Relaxed crystal structures

Ag16Hg7AlRuSi7O32 (Cmm2), relaxed in r2SCAN:
{"group": "Cmm2", "cell": {"a": 13.297, "b": 13.284, "c": 10.337}, "sites": [["Ru", "2a", 0, 0, 0.2494], ["Hg", "2b", 0, 0.5, 0.2223], ["Hg", "4c", 0.25, 0.25, 0.253], ["Hg", "4d", 0.252, 0, 0.8122], ["Hg", "4e", 0, 0.2521, 0.6885], ["Al", "2a", 0, 0, 0.7511], ["Si", "2b", 0, 0.5, 0.7523], ["Si", "4c", 0.25, 0.25, 0.7514], ["Si", "4d", 0.2506, 0, 0.2252], ["Si", "4e", 0, 0.2499, 0.2811], ["Ag", "8f", 0.108, 0.1346, 0.0045], ["Ag", "8f", 0.3876, 0.1507, -0.0015], ["Ag", "8f", 0.1362, 0.1077, 0.5003], ["Ag", "8f", 0.3491, 0.1079, 0.5012], ["O", "4e", 0, 0.102, 0.6426], ["O", "4e", 0, 0.405, 0.652], ["O", "8f", 0.2506, 0.1474, 0.6637], ["O", "8f", 0.2534, 0.1021, 0.1374], ["O", "4e", 0, 0.1431, 0.1974], ["O", "4e", 0, 0.3424, 0.1751], ["O", "4d", 0.102, 0, 0.8592], ["O", "4d", 0.4051, 0, 0.8531], ["O", "8f", 0.1474, 0.2464, 0.839], ["O", "4d", 0.1419, 0, 0.3049], ["O", "4d", 0.3434, 0, 0.3284], ["O", "8f", 0.1021, 0.2524, 0.3673]]}

Ag2HgSiO4 (Cc), no spin, relaxed in r2SCAN:
{"group": "Cc", "cell": {"a": 6.54, "b": 6.75, "c": 10.311, "beta": 91.06}, "sites": [["Ag", "4a", 0, 0.0411, 0], ["Ag", "4a", 0.0176, 0.4439, 0.4978], ["Hg", "4a", 0.2767, 0.2798, 0.7178], ["Si", "4a", 0.2816, 0.2208, 0.2583], ["O", "4a", 0.0786, 0.2162, 0.3474], ["O", "4a", 0.2783, 0.4102, 0.1587], ["O", "4a", 0.2807, 0.0274, 0.1596], ["O", "4a", 0.4874, 0.219, 0.3505]]}

Ag16Hg7RhSi8O32 (Cmm2), relaxed in r2SCAN:
{"group": "Cmm2", "cell": {"a": 13.225, "b": 13.374, "c": 10.236}, "sites": [["Rh", "2a", 0, 0, 0.35], ["Hg", "2b", 0, 0.5, 0.2144], ["Hg", "4c", 0.25, 0.25, 0.217], ["Hg", "4d", 0.2514, 0, 0.7157], ["Hg", "4e", 0, 0.2507, 0.8098], ["Si", "2a", 0, 0, 0.7601], ["Si", "2b", 0, 0.5, 0.7603], ["Si", "4c", 0.25, 0.25, 0.763], ["Si", "4d", 0.2483, 0, 0.2626], ["Si", "4e", 0, 0.2242, 0.2586], ["Ag", "8f", 0.1066, 0.1112, 0.0179], ["Ag", "8f", 0.3899, 0.1108, 0.0201], ["Ag", "8f", 0.1098, 0.141, 0.5118], ["Ag", "8f", 0.3894, 0.1212, 0.5027], ["O", "4e", 0, 0.1017, 0.6712], ["O", "4e", 0, 0.3983, 0.6714], ["O", "8f", 0.2476, 0.1542, 0.6629], ["O", "8f", 0.245, 0.0962, 0.1625], ["O", "4e", 0, 0.1039, 0.2145], ["O", "4e", 0, 0.2759, 0.1147], ["O", "4d", 0.1027, 0, 0.8495], ["O", "4d", 0.3975, 0, 0.8517], ["O", "8f", 0.1539, 0.2527, 0.8633], ["O", "4d", 0.1549, 0, 0.3672], ["O", "4d", 0.3549, 0, 0.344], ["O", "8f", 0.1012, 0.2504, 0.3436]]}

Ag14Hg7RuSi6O28 (C2), relaxed in r2SCAN:
{"group": "C2", "cell": {"a": 14.979, "b": 10.413, "c": 10.578, "beta": 98.91}, "sites": [["Ru", "2a", 0, 0.7954, 0], ["Si", "4c", 0.143, 0.7468, 0.425], ["Si", "4c", 0.2848, 0.7695, 0.8619], ["Si", "4c", 0.4324, 0.7579, 0.2843], ["Hg", "2a", 0, 0.3014, 0], ["Hg", "4c", 0.1415, 0.2318, 0.433], ["Hg", "4c", 0.2811, 0.201, 0.8497], ["Hg", "4c", 0.4248, 0.2016, 0.2862], ["Ag", "4c", 0.0665, 0.0107, 0.2456], ["Ag", "4c", 0.1987, -0.0035, 0.6198], ["Ag", "4c", 0.3213, 0.0005, 0.1078], ["Ag", "2b", 0, 0.4971, 0.5], ["Ag", "4c", 0.1286, 0.0048, 0.8808], ["Ag", "4c", 0.2614, 0.0061, 0.3561], ["Ag", "4c", 0.4435, 0, 0.7979], ["Ag", "2b", 0, -0.016, 0.5], ["O", "4c", 0.0328, 0.6625, 0.896], ["O", "4c", 0.1711, 0.6464, 0.3165], ["O", "4c", 0.3216, 0.6749, 0.7581], ["O", "4c", 0.4598, 0.6727, 0.1646], ["O", "4c", 0.5885, 0.6563, 0.6045], ["O", "4c", 0.7441, 0.6697, 0.0289], ["O", "4c", 0.8792, 0.649, 0.4618], ["O", "4c", 0.9011, 0.8793, 0.9309], ["O", "4c", 0.0554, 0.8323, 0.3664], ["O", "4c", 0.1969, 0.8497, 0.7947], ["O", "4c", 0.342, 0.8433, 0.2405], ["O", "4c", 0.4821, 0.8505, 0.6597], ["O", "4c", 0.6388, 0.8709, 0.0711], ["O", "4c", 0.7713, 0.8391, 0.52]]}

NaAg16Hg6RuSi8O32 (C2), relaxed in r2SCAN:
{"group": "C2", "cell": {"a": 9.297, "b": 20.72, "c": 9.407, "beta": 89.59}, "sites": [["Ru", "2a", 0, 0.1277, 0], ["Na", "2b", 0, 0.6171, 0.5], ["Hg", "2a", 0, 0.6624, 0], ["Hg", "2b", 0, 0.0931, 0.5], ["Hg", "4c", 0.2482, 0.4009, 0.2568], ["Hg", "4c", 0.2555, 0.3521, 0.7528], ["Si", "4c", 0.2484, 0.1191, 0.749], ["Si", "4c", 0.2509, 0.1348, 0.2498], ["Si", "2a", 0, 0.3767, 0], ["Si", "2a", 0, 0.864, 0], ["Si", "2b", 0, 0.3861, 0.5], ["Si", "2b", 0, 0.8777, 0.5], ["Ag", "4c", 0.2673, 0.0036, 0.0029], ["Ag", "4c", 0.0101, 0.0041, 0.1929], ["Ag", "4c", 0.5029, 0.003, 0.7822], ["Ag", "4c", 0.2339, 0.0001, 0.4057], ["Ag", "4c", 0.1969, 0.2474, 0.9847], ["Ag", "4c", -0.0308, 0.2545, 0.7426], ["Ag", "4c", 0.4902, 0.2484, 0.678], ["Ag", "4c", 0.2387, 0.2507, 0.5027], ["O", "4c", 0.3548, 0.0822, 0.8587], ["O", "4c", 0.1532, 0.0665, 0.6581], ["O", "4c", 0.151, 0.0974, 0.1297], ["O", "4c", 0.3479, 0.0827, 0.3331], ["O", "4c", 0.1317, 0.1594, 0.851], ["O", "4c", 0.3348, 0.169, 0.6493], ["O", "4c", 0.3514, 0.1868, 0.1613], ["O", "4c", 0.1411, 0.1717, 0.358], ["O", "4c", 0.1001, 0.3319, 0.1032], ["O", "4c", 0.5986, 0.3155, 0.0954], ["O", "4c", 0.0891, 0.337, 0.6031], ["O", "4c", 0.6097, 0.3321, 0.5932], ["O", "4c", 0.1078, 0.4209, 0.9008], ["O", "4c", 0.5959, 0.4144, 0.9041], ["O", "4c", 0.1065, 0.4352, 0.4129], ["O", "4c", 0.5903, 0.4219, 0.3866]]}

NaAg16Hg6RuSi8O32 (C2), relaxed in r2SCANh:
{"group": "C2", "cell": {"a": 9.323, "b": 20.674, "c": 9.377, "beta": 89.85}, "sites": [["Ru", "2a", 0, 0.1279, 0], ["Na", "2b", 0, 0.6202, 0.5], ["Hg", "2a", 0, 0.6577, 0], ["Hg", "2b", 0, 0.0963, 0.5], ["Hg", "4c", 0.248, 0.3982, 0.2548], ["Hg", "4c", 0.2543, 0.3542, 0.7522], ["Si", "4c", 0.2486, 0.1196, 0.7499], ["Si", "4c", 0.2503, 0.1338, 0.2492], ["Si", "2a", 0, 0.3765, 0], ["Si", "2a", 0, 0.8672, 0], ["Si", "2b", 0, 0.3838, 0.5], ["Si", "2b", 0, 0.8779, 0.5], ["Ag", "4c", 0.2675, 0.0031, 0.004], ["Ag", "4c", 0.0142, 0.0028, 0.208], ["Ag", "4c", 0.5035, 0.003, 0.7758], ["Ag", "4c", 0.2404, 0.0002, 0.4219], ["Ag", "4c", 0.2053, 0.2481, 0.9852], ["Ag", "4c", -0.0275, 0.2535, 0.7448], ["Ag", "4c", 0.4913, 0.249, 0.6873], ["Ag", "4c", 0.2443, 0.2504, 0.4998], ["O", "4c", 0.3538, 0.0814, 0.8587], ["O", "4c", 0.154, 0.0681, 0.6556], ["O", "4c", 0.148, 0.0956, 0.1318], ["O", "4c", 0.3487, 0.0828, 0.3338], ["O", "4c", 0.1325, 0.1592, 0.8527], ["O", "4c", 0.3353, 0.1701, 0.6529], ["O", "4c", 0.3492, 0.1848, 0.1574], ["O", "4c", 0.1427, 0.1717, 0.3569], ["O", "4c", 0.1004, 0.3315, 0.1023], ["O", "4c", 0.5976, 0.319, 0.0969], ["O", "4c", 0.0906, 0.3349, 0.6025], ["O", "4c", 0.6082, 0.3323, 0.5944], ["O", "4c", 0.1054, 0.4208, 0.9], ["O", "4c", 0.5972, 0.417, 0.9047], ["O", "4c", 0.1052, 0.4323, 0.411], ["O", "4c", 0.5919, 0.4222, 0.3889]]}

NaAg16Hg6TcSi8O32 (C2), relaxed in r2SCAN:
{"group": "C2", "cell": {"a": 9.309, "b": 20.719, "c": 9.431, "beta": 89.7}, "sites": [["Tc", "2a", 0, 0.1314, 0], ["Na", "2b", 0, 0.6181, 0.5], ["Hg", "2a", 0, 0.6624, 0], ["Hg", "2b", 0, 0.0928, 0.5], ["Hg", "4c", 0.2505, 0.4016, 0.2568], ["Hg", "4c", 0.2557, 0.3525, 0.7513], ["Si", "4c", 0.2485, 0.1205, 0.7477], ["Si", "4c", 0.2515, 0.1337, 0.2501], ["Si", "2a", 0, 0.377, 0], ["Si", "2a", 0, 0.8658, 0], ["Si", "2b", 0, 0.384, 0.5], ["Si", "2b", 0, 0.8775, 0.5], ["Ag", "4c", 0.285, 0.0043, -0.0006], ["Ag", "4c", 0.0175, 0.0051, 0.1851], ["Ag", "4c", 0.5023, 0.0026, 0.7706], ["Ag", "4c", 0.2328, 0, 0.4081], ["Ag", "4c", 0.1979, 0.2485, 0.9837], ["Ag", "4c", -0.0367, 0.2543, 0.746], ["Ag", "4c", 0.4899, 0.2485, 0.6797], ["Ag", "4c", 0.2408, 0.2506, 0.5009], ["O", "4c", 0.3554, 0.0828, 0.8558], ["O", "4c", 0.1502, 0.0678, 0.6604], ["O", "4c", 0.1515, 0.0963, 0.1307], ["O", "4c", 0.348, 0.0822, 0.3357], ["O", "4c", 0.1362, 0.1622, 0.8496], ["O", "4c", 0.3367, 0.1689, 0.6464], ["O", "4c", 0.3519, 0.1855, 0.161], ["O", "4c", 0.1425, 0.1716, 0.3571], ["O", "4c", 0.1015, 0.3325, 0.1023], ["O", "4c", 0.6005, 0.3174, 0.0932], ["O", "4c", 0.0884, 0.335, 0.6037], ["O", "4c", 0.6088, 0.3321, 0.5943], ["O", "4c", 0.1064, 0.4209, 0.8994], ["O", "4c", 0.5931, 0.4164, 0.9018], ["O", "4c", 0.1068, 0.4332, 0.4136], ["O", "4c", 0.5907, 0.4217, 0.3875]]}

LiAg16Hg6RuSi8O32 (P1), relaxed in r2SCAN:
{"group": "P1", "cell": {"a": 9.29, "b": 9.195, "c": 10.394, "alpha": 89.68, "beta": 89.6, "gamma": 89.89}, "sites": [["Ru", "1a", -0.0044, 0.8738, 0.2498], ["Li", "1a", 0.5001, 0.3741, 0.2468], ["Hg", "1a", 0.4985, 0.8746, 0.3199], ["Hg", "1a", 0.994, 0.3754, 0.1794], ["Hg", "1a", 0.245, 0.1354, 0.7995], ["Hg", "1a", 0.7435, 0.1324, 0.8157], ["Hg", "1a", 0.2594, 0.6372, 0.6981], ["Hg", "1a", 0.7574, 0.6307, 0.685], ["Ag", "1a", 0.0247, 0.0693, 0.0122], ["Ag", "1a", 0.4588, 0.0934, 0.0114], ["Ag", "1a", 0.1915, 0.859, 0.4925], ["Ag", "1a", 0.7644, 0.949, 0.497], ["Ag", "1a", 0.4774, 0.5596, 0.4885], ["Ag", "1a", 1.0006, 0.5512, 0.4952], ["Ag", "1a", 0.3022, 0.3685, 1.0061], ["Ag", "1a", 0.7445, 0.4578, 1.0051], ["Ag", "1a", 0.0198, 0.1425, 0.5104], ["Ag", "1a", 0.5206, 0.1562, 0.5], ["Ag", "1a", 0.2427, 0.8328, -0.0067], ["Ag", "1a", 0.6944, 0.8635, -0.0019], ["Ag", "1a", 0.4917, 0.6325, 0.0011], ["Ag", "1a", 0.9654, 0.675, 0.0033], ["Ag", "1a", 0.2627, 0.3464, 0.5027], ["Ag", "1a", 0.7736, 0.3197, 0.4954], ["Si", "1a", 0.2489, 0.1319, 0.2687], ["Si", "1a", 0.7416, 0.6206, 0.2734], ["Si", "1a", 0.2492, 0.623, 0.2361], ["Si", "1a", 0.7425, 0.1283, 0.2261], ["Si", "1a", -0.0063, 0.3798, 0.7674], ["Si", "1a", 0.4998, 0.3801, 0.7568], ["Si", "1a", 0.5072, 0.8776, 0.7349], ["Si", "1a", 1.0007, 0.8796, 0.745], ["O", "1a", 0.1476, 0.012, 0.192], ["O", "1a", 0.844, 0.74, 0.1931], ["O", "1a", 0.1299, 0.7217, 0.3192], ["O", "1a", 0.8597, 0.0263, 0.309], ["O", "1a", 0.137, 0.2408, 0.3419], ["O", "1a", 0.3416, 0.0342, 0.3724], ["O", "1a", 0.354, 0.2219, 0.1729], ["O", "1a", 0.651, 0.7166, 0.38], ["O", "1a", 0.8512, 0.5087, 0.3438], ["O", "1a", 0.6351, 0.5338, 0.178], ["O", "1a", 0.3541, 0.7398, 0.1624], ["O", "1a", 0.1528, 0.533, 0.1305], ["O", "1a", 0.3401, 0.5141, 0.3262], ["O", "1a", 0.637, 0.0142, 0.1543], ["O", "1a", 0.8399, 0.2189, 0.12], ["O", "1a", 0.6525, 0.2344, 0.3211], ["O", "1a", 0.0961, 0.7688, 0.8332], ["O", "1a", 0.6024, 0.7663, 0.8237], ["O", "1a", 0.4026, 0.2706, 0.67], ["O", "1a", 0.898, 0.2745, 0.6755], ["O", "1a", 0.1068, 0.9866, 0.6625], ["O", "1a", 0.6105, 0.9909, 0.6576], ["O", "1a", 0.3963, 0.4897, 0.8385], ["O", "1a", 0.8932, 0.4935, 0.8461], ["O", "1a", 0.0856, 0.283, 0.8721], ["O", "1a", 0.595, 0.292, 0.8646], ["O", "1a", 0.4128, 0.7883, 0.6275], ["O", "1a", 0.9064, 0.7923, 0.6372], ["O", "1a", 0.1048, 0.4686, 0.6697], ["O", "1a", 0.603, 0.4682, 0.6529], ["O", "1a", 0.3977, 0.9621, 0.835], ["O", "1a", 0.8992, 0.97, 0.8474]]}

Ag14Hg6TcSi7O28 (C2), relaxed in r2SCAN:
{"group": "C2", "cell": {"a": 14.792, "b": 10.327, "c": 10.448, "beta": 97.77}, "sites": [["Tc", "2a", 0, 0.2503, 0], ["Si", "2a", 0, 0.747, 0], ["Si", "4c", 0.1436, 0.7642, 0.4275], ["Si", "4c", 0.2819, 0.719, 0.8609], ["Si", "4c", 0.4284, 0.7665, 0.2891], ["Hg", "4c", 0.1479, 0.1994, 0.424], ["Hg", "4c", 0.2779, 0.2975, 0.8542], ["Hg", "4c", 0.4343, 0.2821, 0.2862], ["Ag", "4c", 0.0455, 0.0092, 0.1827], ["Ag", "4c", 0.2404, 0, 0.6695], ["Ag", "4c", 0.3773, -0.0093, 0.0318], ["Ag", "2b", 0, 0.5038, 0.5], ["Ag", "4c", 0.1508, -0.0004, 0.9162], ["Ag", "4c", 0.3028, 0.0048, 0.4126], ["Ag", "4c", 0.4356, 0.0038, 0.7672], ["Ag", "2b", 0, 0.0188, 0.5], ["O", "4c", 0.0287, 0.6557, 0.8844], ["O", "4c", 0.1664, 0.6736, 0.3072], ["O", "4c", 0.3099, 0.6172, 0.7527], ["O", "4c", 0.4517, 0.6876, 0.1598], ["O", "4c", 0.6083, 0.6572, 0.6176], ["O", "4c", 0.7542, 0.6417, 0.0201], ["O", "4c", 0.8942, 0.6738, 0.4621], ["O", "4c", 0.9153, 0.8454, 0.9472], ["O", "4c", 0.0653, 0.871, 0.3713], ["O", "4c", 0.2086, 0.8279, 0.7985], ["O", "4c", 0.3502, 0.874, 0.2382], ["O", "4c", 0.4782, 0.8377, 0.6466], ["O", "4c", 0.6247, 0.8008, 0.0838], ["O", "4c", 0.7662, 0.8415, 0.5049]]}
